Relaxed structures: Fdd2 PtF4(100) on C2/c SrGa4O7(100)

2 cells of PtF4(100) on 1 of SrGa4O7(100), with [011] along [001]; the film is strained by +3.0% and −3.9% in the plane and +0.6% along its normal. The learned potential PET-MAD placed the film on the substrate, for up to three pairs of terminations. DFT then relaxed up to 6 Å on each side of the interface, with the rest of the substrate held and the rest of the film rigid, and the same atoms of each slab alone.

The interface (64 F, 24 Ga, 42 O, 16 Pt and 6 Sr atoms), relaxed in r2SCAN+rVV10:
152
Lattice="5.7054 0 0 0 9.2136 0 0 0 51.2" pbc="T T F"
O 3.527 9.06 6.536
Sr 4.581 6.844 6.949
O 3.481 4.676 7.447
O 5.555 2.338 7.503
Ga 4.614 0.867 7.643
O 0.439 5.246 7.699
Ga 2.163 8.857 7.845
Ga 4.971 3.895 8.163
Ga 2.101 5.417 8.346
O 2.631 7.177 8.328
O 0.29 8.779 8.298
O 3.082 0.997 8.762
O 4.805 3.959 10.072
O 1.937 4.927 10.123
Ga 0.311 8.374 10.257
Ga 3.169 0.825 10.575
O 5.331 6.785 10.815
Ga 0.287 5.108 10.983
O 1.915 8.768 11.045
O 4.846 0.33 11.063
Ga 3.206 3.977 11.06
O 2.66 2.317 11.433
Sr 0.634 1.728 12.574
O 0.634 4.276 12.574
O 3.487 4.937 12.574
Sr 3.487 7.485 12.574
O 2.158 0.436 14.08
O 4.531 2.369 14.137
Ga 3.885 4.05 14.12
Ga 1.033 5.164 14.12
O 1.678 6.844 14.137
O 5.011 8.777 14.08
Ga 3.818 0.814 14.754
Ga 0.966 8.399 14.754
O 2.22 4.017 15.015
O 5.073 5.197 15.015
O 3.724 0.59 16.61
O 0.871 8.624 16.61
Ga 2.125 3.793 16.872
Ga 4.978 5.421 16.872
Ga 2.058 0.557 17.505
O 1.413 2.237 17.489
O 3.785 4.17 17.545
O 0.933 5.043 17.545
O 4.265 6.976 17.489
Ga 4.911 8.657 17.505
O 5.309 0.331 19.052
Sr 5.309 2.879 19.052
Sr 2.457 6.335 19.052
O 2.457 8.883 19.052
O 3.393 2.349 20.541
O 1.106 4.259 20.537
O 0.56 6.996 20.486
Ga 2.813 0.609 20.579
Ga 5.645 8.687 20.627
O 3.83 5.256 21.152
Ga 0.014 5.496 21.312
O 1.138 0.655 21.361
Ga 2.623 3.708 21.424
O 3.984 8.702 21.482
O 0.215 2.653 23.126
Ga 3.671 5.709 23.104
Ga 0.996 1.029 23.224
O 2.501 4.291 23.211
O 5.551 5.539 23.192
Ga 3.862 8.826 23.401
O 2.738 0.968 23.691
O 5.66 8.817 23.719
O 3.07 7.194 23.88
Ga 0.807 4.03 24.068
Sr 0.896 7.213 25.253
F 1.783 2.673 25.749
O 0.604 4.861 25.696
F 4.853 2.774 25.877
F 4.524 9.067 25.916
F 1.726 0.038 26.302
F 3.12 7.162 26.937
Pt 0.531 3.395 26.995
Pt 3.284 9.014 27.361
F 3.411 1.776 27.782
F 0.544 6.597 27.889
F 2.076 4.122 28.126
F 0.49 1.895 28.206
F 4.799 4.154 28.23
F 4.966 8.945 28.434
F 1.974 8.953 28.838
Pt 3.38 3.121 29.267
Pt 0.475 7.768 29.389
F 4.723 6.774 30.06
F 2.082 2.278 30.347
F 1.89 6.866 30.427
F 4.755 2.303 30.482
F 0.581 4.614 30.646
F 3.336 4.618 30.614
F 3.458 9.159 30.669
F 0.521 9.16 30.807
Pt 4.741 0.736 31.774
Pt 1.888 5.343 31.774
F 0.522 1.574 32.893
F 3.368 1.571 32.918
F 4.865 3.881 32.851
F 0.516 6.178 32.918
F 3.374 6.18 32.893
F 2.012 8.488 32.851
F 2.018 3.878 32.954
F 4.871 8.485 32.954
Pt 1.889 0.73 34.042
Pt 4.741 5.337 34.042
F 0.603 0.076 35.24
F 3.321 0.058 35.209
F 1.887 2.361 35.246
F 4.885 2.375 35.225
F 0.469 4.664 35.209
F 3.456 4.683 35.24
F 2.032 6.982 35.225
F 4.74 6.968 35.246
Pt 0.462 3.039 36.422
Pt 3.314 7.646 36.422
F 3.438 1.577 37.498
F 1.948 3.877 37.54
F 0.586 6.184 37.498
F 4.801 8.484 37.54
F 0.592 1.575 37.602
F 4.795 3.875 37.566
F 3.444 6.181 37.602
F 1.942 8.481 37.566
Pt 3.315 3.033 38.69
Pt 0.462 7.64 38.69
F 4.796 2.215 39.739
F 1.943 6.821 39.739
F 2.009 2.229 39.764
F 4.862 6.836 39.764
F 3.3 4.496 40.163
F 0.447 9.103 40.163
F 0.497 4.516 40.531
F 3.35 9.123 40.531
Pt 4.798 0.896 41.214
Pt 1.945 5.503 41.214
F 0.645 2.052 41.766
F 3.498 6.659 41.766
F 3.625 2.173 42.134
F 0.773 6.78 42.134
F 2.027 4.374 42.822
F 4.88 8.981 42.822
Pt 1.94 2.324 43.268
Pt 4.793 6.93 43.268
F 1.925 0.497 43.618
F 4.777 5.104 43.618
F 0.439 2.647 44.307
F 3.292 7.253 44.307
F 3.138 2.69 44.649
F 0.285 7.297 44.649

The strained slab of Fdd2 PtF4(100) alone (64 F and 16 Pt atoms), relaxed in r2SCAN+rVV10:
80
Lattice="5.7054 0 0 0 9.2136 0 0 0 32" pbc="T T F"
F 4.618 0.434 6.631
F 1.766 5.039 6.632
F 1.885 0.399 6.981
F 4.738 5.005 6.981
F 0.544 2.835 7.615
F 3.398 7.443 7.612
Pt 3.405 0.053 7.997
Pt 0.552 4.66 7.997
F 3.486 2.095 8.439
F 0.633 6.701 8.439
F 2.256 4.52 9.128
F 5.109 9.127 9.126
F 4.937 4.346 9.502
F 2.087 8.951 9.502
Pt 3.393 3.217 10.039
Pt 0.541 7.825 10.038
F 1.914 2.246 10.716
F 4.766 6.853 10.713
F 4.745 2.206 11.136
F 1.891 6.813 11.136
F 3.391 4.539 11.523
F 0.599 4.569 11.456
F 0.538 9.147 11.522
F 3.452 9.177 11.456
Pt 4.765 0.727 12.538
Pt 1.912 5.334 12.538
F 4.888 3.872 13.614
F 2.036 8.479 13.614
F 0.546 1.565 13.656
F 3.392 1.562 13.682
F 2.042 3.869 13.718
F 0.539 6.169 13.682
F 3.398 6.172 13.656
F 4.894 8.476 13.718
Pt 1.913 0.721 14.806
Pt 4.765 5.328 14.806
F 3.345 0.049 15.973
F 0.627 0.068 16.003
F 1.911 2.353 16.01
F 4.908 2.366 15.988
F 0.493 4.656 15.973
F 3.48 4.674 16.003
F 2.056 6.973 15.988
F 4.764 6.96 16.01
Pt 0.485 3.031 17.185
Pt 3.338 7.637 17.185
F 3.462 1.569 18.262
F 1.972 3.868 18.304
F 4.818 3.866 18.329
F 0.61 6.175 18.262
F 1.966 8.473 18.329
F 4.825 8.475 18.304
F 0.616 1.566 18.365
F 3.468 6.173 18.365
Pt 3.339 3.024 19.453
Pt 0.486 7.631 19.453
F 2.033 2.22 20.528
F 4.82 2.206 20.503
F 1.967 6.812 20.503
F 4.886 6.827 20.528
F 3.323 4.487 20.926
F 0.471 9.094 20.926
F 0.521 4.507 21.295
F 3.373 9.114 21.295
Pt 4.821 0.887 21.978
Pt 1.969 5.494 21.978
F 0.669 2.043 22.53
F 3.522 6.65 22.53
F 3.649 2.164 22.897
F 0.796 6.771 22.897
F 2.051 4.365 23.586
F 4.904 8.972 23.586
Pt 1.964 2.315 24.032
Pt 4.817 6.922 24.032
F 1.948 0.488 24.381
F 4.801 5.095 24.381
F 0.463 2.638 25.071
F 3.316 7.245 25.071
F 3.162 2.682 25.413
F 0.309 7.288 25.413

The interface (64 F, 24 Ga, 42 O, 16 Pt and 6 Sr atoms), relaxed in r2SCAN+rVV10:
152
Lattice="5.7054 0 0 0 9.2136 0 0 0 51.2" pbc="T T F"
O 0.101 2.449 6.815
O 3.186 3.858 7.045
O 2.958 6.832 7.032
O 0.336 5.387 7.142
Ga 5.174 0.917 7.22
Ga 4.935 4.009 7.348
Ga 2.103 5.235 7.381
O 3.442 0.593 7.724
Ga 2.339 8.292 7.69
O 0.485 8.691 7.694
O 4.875 3.921 9.348
O 2.029 5.194 9.359
Ga 0.274 8.289 9.539
Ga 3.274 0.928 9.579
O 2.144 8.602 9.744
Ga 0.358 5.1 10.143
O 4.919 0.42 10.214
Ga 3.219 4.06 10.176
O 5.399 6.805 10.325
O 2.547 2.344 10.351
Sr 0.634 1.728 11.767
O 0.634 4.276 11.767
O 3.487 4.937 11.767
Sr 3.487 7.485 11.767
O 2.158 0.436 13.274
O 4.531 2.369 13.33
Ga 3.885 4.05 13.314
Ga 1.033 5.164 13.314
O 1.678 6.844 13.33
O 5.011 8.777 13.274
Ga 3.818 0.814 13.947
Ga 0.966 8.399 13.947
O 2.22 4.017 14.209
O 5.073 5.197 14.209
O 3.724 0.59 15.804
O 0.871 8.624 15.804
Ga 2.125 3.793 16.065
Ga 4.978 5.421 16.065
Ga 2.058 0.557 16.699
O 1.413 2.237 16.682
O 3.785 4.17 16.739
O 0.933 5.043 16.739
O 4.265 6.976 16.682
Ga 4.911 8.657 16.699
O 5.309 0.331 18.245
Sr 5.309 2.879 18.245
Sr 2.457 6.335 18.245
O 2.457 8.883 18.245
Ga 2.841 0.619 19.745
O 1.169 4.178 19.775
O 0.628 6.961 19.775
Ga 5.689 8.632 19.773
O 3.502 2.281 19.864
O 3.984 5.056 19.953
Ga 5.705 5.409 20.509
O 1.149 0.661 20.562
Ga 2.767 3.798 20.595
O 3.982 8.615 20.567
Ga 1.014 0.794 22.397
O 0.023 5.251 22.364
Ga 3.917 8.355 22.391
O 2.625 3.915 22.492
O 5.644 8.586 22.849
O 3.235 6.768 22.947
O 2.676 0.338 23.104
Ga 3.961 5.134 23.128
O 0.246 2.201 23.17
Ga 0.787 3.903 23.552
Sr 1.473 7.58 24.343
O 4.758 4.17 24.44
Sr 3.698 2.088 24.57
O 1.769 3.751 25.208
F 0.307 5.962 25.643
F 2.972 6.01 25.57
F 5.569 8.964 25.604
F 2.883 8.935 25.958
Pt 1.679 5.099 26.645
F 4.394 1.589 26.922
Pt 4.411 8.886 27.125
F 4.499 6.896 27.465
F 1.704 1.988 27.718
F 3.211 4.343 27.728
F 0.207 4.338 27.803
F 1.649 6.561 27.909
F 0.387 8.785 28.167
F 3.106 8.788 28.569
Pt 4.512 5.385 28.91
Pt 1.602 0.75 29.14
F 0.142 1.704 29.839
F 3.228 6.206 30.015
F 3.025 1.607 30.172
F 0.171 6.195 30.17
F 4.434 3.841 30.295
F 1.705 3.865 30.353
F 4.581 8.543 30.389
F 1.647 8.507 30.505
Pt 3.015 3.14 31.484
Pt 0.163 7.747 31.484
F 1.643 2.305 32.628
F 4.502 2.303 32.603
F 0.286 4.603 32.561
F 1.649 6.91 32.603
F 4.495 6.912 32.628
F 3.139 9.209 32.561
F 3.145 4.605 32.664
F 0.292 9.212 32.664
Pt 0.163 3.147 33.752
Pt 3.016 7.753 33.752
F 3.159 1.501 34.935
F 1.596 3.819 34.919
F 4.583 3.8 34.95
F 0.306 6.108 34.935
F 1.73 8.407 34.95
F 4.449 8.426 34.919
F 0.162 1.515 34.956
F 3.014 6.122 34.956
Pt 4.442 0.837 36.132
Pt 1.589 5.444 36.132
F 0.223 -0.001 37.25
F 1.713 2.299 37.208
F 3.075 4.606 37.25
F 4.566 6.906 37.208
F 3.069 0.002 37.276
F 4.572 2.302 37.312
F 0.216 4.609 37.276
F 1.719 6.909 37.312
Pt 1.589 0.843 38.4
Pt 4.442 5.45 38.4
F 3.07 1.662 39.449
F 0.218 6.269 39.449
F 0.283 1.647 39.474
F 3.136 6.254 39.474
F 4.427 3.987 39.873
F 1.574 8.594 39.873
F 1.624 3.967 40.241
F 4.477 8.574 40.241
Pt 3.072 2.98 40.924
Pt 0.219 7.587 40.924
F 4.625 1.824 41.476
F 1.773 6.431 41.476
F 1.9 1.703 41.844
F 4.752 6.31 41.844
F 3.154 4.109 42.532
F 0.302 8.716 42.532
Pt 0.215 1.553 42.978
Pt 3.067 6.16 42.978
F 0.199 3.379 43.328
F 3.052 7.986 43.328
F 4.419 1.23 44.017
F 1.567 5.837 44.017
F 1.413 1.186 44.359
F 4.265 5.793 44.359

The interface (64 F, 24 Ga, 42 O, 16 Pt and 6 Sr atoms), relaxed in r2SCAN+rVV10:
152
Lattice="5.7054 0 0 0 9.2136 0 0 0 50.4" pbc="T T F"
O 1.143 0.015 6.617
O 3.999 9.194 6.612
Sr 2.345 2.214 6.947
Sr 5.206 6.998 6.946
Ga 5.364 0.55 7.717
Ga 2.516 8.66 7.71
O 0.07 2.299 7.901
O 3.418 4.145 7.872
O 0.568 5.059 7.868
O 2.922 6.909 7.893
Ga 5.085 3.833 8.57
Ga 2.232 5.376 8.569
O 3.035 0.829 8.854
O 0.172 8.378 8.859
O 4.872 4.059 10.399
O 2.019 5.159 10.399
Ga 3.149 0.813 10.682
Ga 0.296 8.399 10.684
Ga 3.211 4.026 11.328
Ga 0.359 5.19 11.33
O 4.816 0.436 11.364
O 2.521 2.38 11.38
O 5.373 6.834 11.387
O 1.963 8.777 11.364
Sr 0.634 1.728 12.871
O 0.634 4.276 12.871
O 3.487 4.937 12.871
Sr 3.487 7.485 12.871
O 2.158 0.436 14.378
O 4.531 2.369 14.434
Ga 3.885 4.05 14.418
Ga 1.033 5.164 14.418
O 1.678 6.844 14.434
O 5.011 8.777 14.378
Ga 3.818 0.814 15.051
Ga 0.966 8.399 15.051
O 2.22 4.017 15.313
O 5.073 5.197 15.313
O 3.724 0.59 16.908
O 0.871 8.624 16.908
Ga 2.125 3.793 17.169
Ga 4.978 5.421 17.169
Ga 2.058 0.557 17.803
O 1.413 2.237 17.786
O 3.785 4.17 17.843
O 0.933 5.043 17.843
O 4.265 6.976 17.786
Ga 4.911 8.657 17.803
O 5.309 0.331 19.349
Sr 5.309 2.879 19.349
Sr 2.457 6.335 19.349
O 2.457 8.883 19.349
O 3.95 4.952 20.748
O 3.425 2.154 20.763
O 0.585 6.963 20.767
Ga 5.543 8.653 20.949
Ga 2.679 0.487 21.017
O 0.961 3.982 21.412
Ga 2.851 3.675 21.466
Ga 5.506 5.548 21.483
O 0.911 0.822 21.622
O 3.801 8.253 21.585
O 2.856 0.736 23.346
O 2.715 4.119 23.287
O 5.386 5.223 23.328
Ga 0.89 3.801 23.453
O 0.012 8.358 23.454
Ga 3.932 8.504 23.516
Ga 1.063 0.599 23.581
Ga 3.773 5.296 24.186
O 0.366 2.258 24.354
O 3.181 6.961 24.544
F 1.278 4.386 25.409
F 4.258 4.044 25.505
F 1.541 8.921 25.539
F 4.199 9.053 25.56
Pt 0.095 3.11 26.268
Pt 2.919 7.89 26.362
F 4.397 2.03 27.208
F 1.593 2.124 27.152
F 1.495 6.732 27.207
F 4.378 6.771 27.251
F 2.88 4.375 27.516
F 0.05 8.999 27.577
F 5.648 4.21 27.798
F 2.78 8.981 27.896
Pt 2.946 2.789 28.514
Pt 0.067 7.407 28.546
F 1.647 3.421 29.711
F 0.137 5.731 29.716
F 0.253 1.145 29.792
F 3.011 1.169 29.768
F 4.338 3.357 29.79
F 3.099 5.729 29.782
F 1.471 7.955 29.794
F 4.484 8.008 29.767
Pt 1.579 0.436 30.905
Pt 4.432 5.043 30.905
F 4.556 1.898 31.982
F 0.213 4.206 32.024
F 3.06 4.208 32.05
F 1.703 6.505 31.982
F 0.207 8.815 32.05
F 3.066 8.812 32.024
F 1.709 1.901 32.085
F 4.562 6.508 32.085
Pt 4.433 0.443 33.173
Pt 1.58 5.049 33.173
F 0.16 1.115 34.34
F 3.013 5.722 34.34
F 3.147 1.096 34.371
F 1.579 3.418 34.378
F 4.576 3.404 34.356
F 0.294 5.703 34.371
F 1.723 8.011 34.356
F 4.431 8.024 34.378
Pt 0.153 2.74 35.553
Pt 3.006 7.347 35.553
F 3.13 4.202 36.629
F 0.277 8.809 36.629
F 1.639 1.902 36.671
F 4.486 1.905 36.697
F 0.283 4.205 36.733
F 1.633 6.511 36.697
F 4.492 6.509 36.671
F 3.136 8.811 36.733
Pt 3.006 2.746 37.821
Pt 0.154 7.353 37.821
F 1.7 3.55 38.895
F 4.487 3.565 38.87
F 1.635 8.171 38.87
F 4.553 8.157 38.895
F 2.991 1.283 39.294
F 0.138 5.89 39.294
F 0.188 1.263 39.662
F 3.041 5.87 39.662
Pt 1.636 0.276 40.345
Pt 4.489 4.883 40.345
F 0.337 3.727 40.897
F 3.19 8.334 40.897
F 3.317 3.606 41.265
F 0.464 8.213 41.265
F 1.718 1.405 41.954
F 4.571 6.012 41.954
Pt 1.631 3.455 42.399
Pt 4.484 8.062 42.399
F 4.469 0.675 42.749
F 1.616 5.282 42.749
F 0.131 3.133 43.438
F 2.983 7.739 43.438
F 2.829 3.089 43.78
F 5.682 7.696 43.78
